Relaxed structures from a DFT study of atomic O adsorbed on Mo(110) precovered with 1.8 CH2CHCH2 per nm²

They can include metastable forms and reference structures, such as a clean host or a free molecule. Learned potentials proposed many of the starting structures, and made any amorphous part.

A slab (C6H10Mo64O), relaxed in rev-vdW-DF2 with the first 32 atoms held:
81
Lattice="10.9074 0 0 -3.6358 10.2836 0 0 0 22.5" pbc="T T F"
Mo 0 0 6
Mo 2.727 0 6
Mo 5.454 0 6
Mo 8.181 0 6
Mo -0.909 2.571 6
Mo 1.818 2.571 6
Mo 4.545 2.571 6
Mo 7.272 2.571 6
Mo -1.818 5.142 6
Mo 0.909 5.142 6
Mo 3.636 5.142 6
Mo 6.363 5.142 6
Mo -2.727 7.713 6
Mo 0 7.713 6
Mo 2.727 7.713 6
Mo 5.454 7.713 6
Mo 0.909 1.285 8.226
Mo 3.636 1.285 8.226
Mo 6.363 1.285 8.226
Mo 9.089 1.285 8.226
Mo 0 3.856 8.226
Mo 2.727 3.856 8.226
Mo 5.454 3.856 8.226
Mo 8.181 3.856 8.226
Mo -0.909 6.427 8.226
Mo 1.818 6.427 8.226
Mo 4.545 6.427 8.226
Mo 7.272 6.427 8.226
Mo -1.818 8.998 8.226
Mo 0.909 8.998 8.226
Mo 3.636 8.998 8.226
Mo 6.363 8.998 8.226
Mo -0.894 2.572 10.428
Mo 4.541 2.575 10.424
Mo -2.728 7.713 10.428
Mo 2.733 7.703 10.429
Mo 2.73 0.015 10.464
Mo 5.45 0.003 10.483
Mo 1.833 2.577 10.472
Mo 7.267 2.561 10.485
Mo 3.646 5.133 10.476
Mo 6.362 5.126 10.459
Mo -1.822 5.153 10.479
Mo 0.917 5.151 10.456
Mo -0.003 7.717 10.482
Mo 5.448 7.701 10.48
Mo -3.629 10.28 10.483
Mo 4.544 10.279 10.477
Mo 0.777 1.315 12.643
Mo 3.64 1.257 12.646
Mo 6.284 1.346 12.626
Mo 0.047 3.803 12.616
Mo 2.721 3.841 12.607
Mo 8.313 3.817 12.615
Mo 5.461 3.87 12.638
Mo -0.877 6.372 12.625
Mo 1.833 6.412 12.62
Mo 4.478 6.502 12.613
Mo 0.982 8.935 12.596
Mo 6.459 8.977 12.608
Mo 9.044 1.305 12.694
Mo 7.256 6.407 12.689
Mo -1.782 8.988 12.696
Mo 3.65 9.029 12.684
O 7.673 0.373 13.865
C 5.809 5.548 14.344
C -0.344 9.864 14.351
C 8.288 5.416 14.481
C -2.827 9.968 14.488
H 3.397 0.696 14.633
H 5.689 4.432 14.622
H 0.851 0.804 14.7
H 8.241 4.294 14.682
H 4.918 6.087 14.769
C 7.065 6.131 14.827
C -1.593 9.262 14.829
H 0.553 9.334 14.771
H -1.695 5.805 14.952
H 7.164 9.569 14.966
H 7.057 6.947 15.555
H -1.575 8.447 15.558

A slab (C6H10Mo64O), relaxed in rev-vdW-DF2 with the first 32 atoms held:
81
Lattice="10.9074 0 0 -3.6358 10.2836 0 0 0 22.5" pbc="T T F"
Mo 0 0 6
Mo 2.727 0 6
Mo 5.454 0 6
Mo 8.181 0 6
Mo -0.909 2.571 6
Mo 1.818 2.571 6
Mo 4.545 2.571 6
Mo 7.272 2.571 6
Mo -1.818 5.142 6
Mo 0.909 5.142 6
Mo 3.636 5.142 6
Mo 6.363 5.142 6
Mo -2.727 7.713 6
Mo 0 7.713 6
Mo 2.727 7.713 6
Mo 5.454 7.713 6
Mo 0.909 1.285 8.226
Mo 3.636 1.285 8.226
Mo 6.363 1.285 8.226
Mo 9.089 1.285 8.226
Mo 0 3.856 8.226
Mo 2.727 3.856 8.226
Mo 5.454 3.856 8.226
Mo 8.181 3.856 8.226
Mo -0.909 6.427 8.226
Mo 1.818 6.427 8.226
Mo 4.545 6.427 8.226
Mo 7.272 6.427 8.226
Mo -1.818 8.998 8.226
Mo 0.909 8.998 8.226
Mo 3.636 8.998 8.226
Mo 6.363 8.998 8.226
Mo -0.902 2.56 10.436
Mo 4.543 2.568 10.424
Mo 2.741 7.714 10.423
Mo 8.173 7.713 10.429
Mo 2.729 0.009 10.461
Mo 5.448 0.006 10.476
Mo 1.821 2.574 10.481
Mo 7.261 2.561 10.469
Mo 0.911 5.148 10.475
Mo 3.639 5.145 10.485
Mo 6.362 5.126 10.462
Mo 9.084 5.153 10.486
Mo -0.002 7.717 10.478
Mo 5.464 7.704 10.479
Mo -3.625 10.267 10.48
Mo 4.543 10.275 10.456
Mo 0.81 1.331 12.642
Mo 3.634 1.262 12.645
Mo 6.395 1.289 12.607
Mo 9.059 1.328 12.614
Mo 2.816 3.753 12.609
Mo 8.286 3.812 12.63
Mo 5.457 3.873 12.639
Mo -0.949 6.428 12.633
Mo 4.461 6.471 12.611
Mo 0.995 8.943 12.592
Mo 3.644 9.01 12.615
Mo 6.362 9.045 12.625
Mo 0.053 3.838 12.68
Mo 1.813 6.406 12.678
Mo 7.251 6.412 12.695
Mo -1.782 8.988 12.696
O 0.463 5.445 13.864
C 5.771 5.53 14.348
C -0.335 9.873 14.345
C 8.245 5.388 14.513
C -2.82 9.977 14.485
H 3.408 0.704 14.631
H 5.653 4.415 14.631
H 0.858 0.813 14.696
H 8.177 4.263 14.69
H 4.877 6.07 14.768
C 7.025 6.11 14.835
C -1.587 9.27 14.826
H 0.562 9.342 14.766
H -1.746 5.757 15.001
H 7.168 9.583 14.963
H 7.018 6.939 15.549
H -1.569 8.458 15.557

A slab (C6H10Mo64O), relaxed in rev-vdW-DF2 with the first 32 atoms held:
81
Lattice="10.9074 0 0 -3.6358 10.2836 0 0 0 22.5" pbc="T T F"
Mo 0 0 6
Mo 2.727 0 6
Mo 5.454 0 6
Mo 8.181 0 6
Mo -0.909 2.571 6
Mo 1.818 2.571 6
Mo 4.545 2.571 6
Mo 7.272 2.571 6
Mo -1.818 5.142 6
Mo 0.909 5.142 6
Mo 3.636 5.142 6
Mo 6.363 5.142 6
Mo -2.727 7.713 6
Mo 0 7.713 6
Mo 2.727 7.713 6
Mo 5.454 7.713 6
Mo 0.909 1.285 8.226
Mo 3.636 1.285 8.226
Mo 6.363 1.285 8.226
Mo 9.089 1.285 8.226
Mo 0 3.856 8.226
Mo 2.727 3.856 8.226
Mo 5.454 3.856 8.226
Mo 8.181 3.856 8.226
Mo -0.909 6.427 8.226
Mo 1.818 6.427 8.226
Mo 4.545 6.427 8.226
Mo 7.272 6.427 8.226
Mo -1.818 8.998 8.226
Mo 0.909 8.998 8.226
Mo 3.636 8.998 8.226
Mo 6.363 8.998 8.226
Mo -0.898 2.565 10.438
Mo 6.366 5.144 10.438
Mo 2.739 7.705 10.437
Mo -0.911 10.281 10.441
Mo 0.013 0.01 10.461
Mo 8.181 0.001 10.452
Mo 1.815 2.562 10.48
Mo 4.54 2.555 10.458
Mo 7.264 2.581 10.473
Mo -1.816 5.139 10.491
Mo 0.91 5.143 10.474
Mo 3.643 5.148 10.482
Mo -2.729 7.734 10.453
Mo 0.002 7.713 10.483
Mo 5.467 7.699 10.471
Mo 1.809 10.272 10.464
Mo 6.458 1.247 12.634
Mo 0.889 1.298 12.611
Mo 3.652 1.291 12.64
Mo 9.15 1.256 12.602
Mo 2.768 3.827 12.584
Mo 8.194 3.787 12.605
Mo -0.935 6.449 12.619
Mo 4.51 6.477 12.628
Mo -1.817 8.972 12.639
Mo 0.937 9.01 12.589
Mo 3.586 9.018 12.602
Mo 6.282 9.011 12.618
Mo 0.029 3.838 12.678
Mo 5.456 3.85 12.697
Mo 1.83 6.421 12.68
Mo 7.304 6.418 12.704
O 0.427 5.482 13.839
C 4.01 2.963 14.394
C 6.5 2.852 14.479
C -2.222 7.332 14.467
C 6.192 7.415 14.452
H 3.929 1.843 14.649
H 6.46 1.729 14.686
H -2.188 8.461 14.664
H 6.208 8.538 14.666
C 5.277 3.56 14.836
H 7.428 3.242 14.944
H 3.13 3.474 14.856
C 7.41 6.723 14.854
H 5.255 7.009 14.894
H -1.364 6.865 14.982
H 5.276 4.382 15.557
H 7.391 5.898 15.571

A slab (C6H10Mo64O), relaxed in rev-vdW-DF2 with the first 32 atoms held:
81
Lattice="10.9074 0 0 -3.6358 10.2836 0 0 0 22.5" pbc="T T F"
Mo 0 0 6
Mo 2.727 0 6
Mo 5.454 0 6
Mo 8.181 0 6
Mo -0.909 2.571 6
Mo 1.818 2.571 6
Mo 4.545 2.571 6
Mo 7.272 2.571 6
Mo -1.818 5.142 6
Mo 0.909 5.142 6
Mo 3.636 5.142 6
Mo 6.363 5.142 6
Mo -2.727 7.713 6
Mo 0 7.713 6
Mo 2.727 7.713 6
Mo 5.454 7.713 6
Mo 0.909 1.285 8.226
Mo 3.636 1.285 8.226
Mo 6.363 1.285 8.226
Mo 9.089 1.285 8.226
Mo 0 3.856 8.226
Mo 2.727 3.856 8.226
Mo 5.454 3.856 8.226
Mo 8.181 3.856 8.226
Mo -0.909 6.427 8.226
Mo 1.818 6.427 8.226
Mo 4.545 6.427 8.226
Mo 7.272 6.427 8.226
Mo -1.818 8.998 8.226
Mo 0.909 8.998 8.226
Mo 3.636 8.998 8.226
Mo 6.363 8.998 8.226
Mo -0.901 2.562 10.439
Mo 4.514 2.572 10.447
Mo -2.731 7.736 10.444
Mo 2.73 7.7 10.44
Mo 2.72 0.003 10.472
Mo 8.19 0.002 10.484
Mo 10.894 0.012 10.465
Mo 1.808 2.569 10.462
Mo 7.27 2.574 10.474
Mo 0.924 5.135 10.476
Mo 6.345 5.138 10.459
Mo 9.084 5.136 10.468
Mo 3.635 5.151 10.46
Mo 0.005 7.71 10.461
Mo 5.454 7.711 10.486
Mo 1.831 10.28 10.465
Mo 3.693 1.249 12.604
Mo 0.891 1.313 12.633
Mo 6.299 1.344 12.62
Mo 8.26 3.817 12.606
Mo -0.04 3.929 12.639
Mo 5.501 3.875 12.645
Mo 1.813 6.435 12.647
Mo -0.926 6.468 12.59
Mo 4.48 6.537 12.624
Mo 6.45 8.928 12.615
Mo -1.803 8.987 12.598
Mo 0.912 8.978 12.592
Mo 9.093 1.282 12.693
Mo 2.755 3.827 12.707
Mo 7.28 6.392 12.712
Mo 3.594 9.032 12.686
O 7.684 0.358 13.842
C 2.4 2.177 14.366
C 6.942 4.758 14.383
C 1.475 4.489 14.49
C 6.003 7.063 14.497
H 1.379 1.71 14.631
H 5.928 4.274 14.643
H 0.426 4.084 14.692
H 4.956 6.656 14.689
H 3.191 1.508 14.796
C 2.545 3.559 14.841
H 7.74 4.097 14.809
C 7.074 6.138 14.854
H 1.546 5.487 14.967
H 6.075 8.062 14.971
H 3.316 3.819 15.57
H 7.858 6.418 15.56
